Relaxed surfaces of LiAl3 (R-3m)

Miller indices refer to the conventional cell with roughly a = 2.8 Å, c = 28.1 Å. A slab's termination, or an adsorbate's site, needn't be the most stable one. Unless it was free, the lattice is the bulk crystal's, which may come from another functional.

A (0001) slab (6 Al and 2 Li atoms), relaxed in PBEsol with the first 4 atoms held:
8
Lattice="2.871 0 0 -1.4355 2.4864 0 0 0 30.0779" pbc="T T F"
Al 1.435 0.829 11.606
Al 0 0 13.896
Li 0 1.658 16.182
Al 1.435 0.829 18.468
Li 0 0 7.132
Al 0 1.658 9.332
Al 0 0 20.72
Al 0 1.658 22.991

A (10-17) slab (42 Al and 14 Li atoms), relaxed in PBEsol:
56
Lattice="2.871 0 0 0 21.6719 0 0 0 28.7599" pbc="T T F"
Li 0 21.428 6.941
Al 1.435 19.223 7.609
Al 0 8.407 7.678
Al 0 16.905 8.139
Al 1.435 6.045 8.18
Al 1.435 14.603 8.633
Al 0 3.732 8.663
Li 0 12.146 8.876
Li 1.435 1.352 9.052
Al 0 20.672 9.64
Al 1.435 9.808 9.671
Al 0 7.416 10.248
Al 1.435 18.294 10.217
Al 0 15.918 10.738
Al 1.435 5.046 10.781
Li 0 2.647 11.233
Li 1.435 13.491 11.158
Al 1.435 0.28 11.729
Al 0 11.135 11.701
Al 1.435 8.783 12.281
Al 0 19.599 12.261
Al 1.435 17.227 12.818
Al 0 6.397 12.852
Li 0 14.822 13.312
Li 1.435 3.983 13.352
Al 0 1.614 13.847
Al 1.435 12.447 13.812
Al 0 10.077 14.38
Al 1.435 20.913 14.38
Al 1.435 7.707 14.948
Al 0 18.54 14.913
Li 0 5.332 15.448
Li 1.435 16.172 15.408
Al 1.435 2.927 15.942
Al 0 13.758 15.908
Al 0 0.555 16.499
Al 1.435 11.371 16.479
Al 1.435 19.874 17.031
Al 0 9.019 17.059
Li 0 17.507 17.527
Li 1.435 6.663 17.602
Al 0 4.236 18.022
Al 1.435 15.108 17.979
Al 1.435 1.86 18.543
Al 0 12.739 18.512
Al 1.435 10.346 19.089
Al 0 21.154 19.119
Li 1.435 18.802 19.707
Li 0 8.008 19.884
Al 1.435 5.551 20.127
Al 0 16.422 20.096
Al 0 3.249 20.621
Al 1.435 14.109 20.58
Al 0 11.747 21.082
Al 1.435 0.932 21.151
Li 0 20.398 21.819
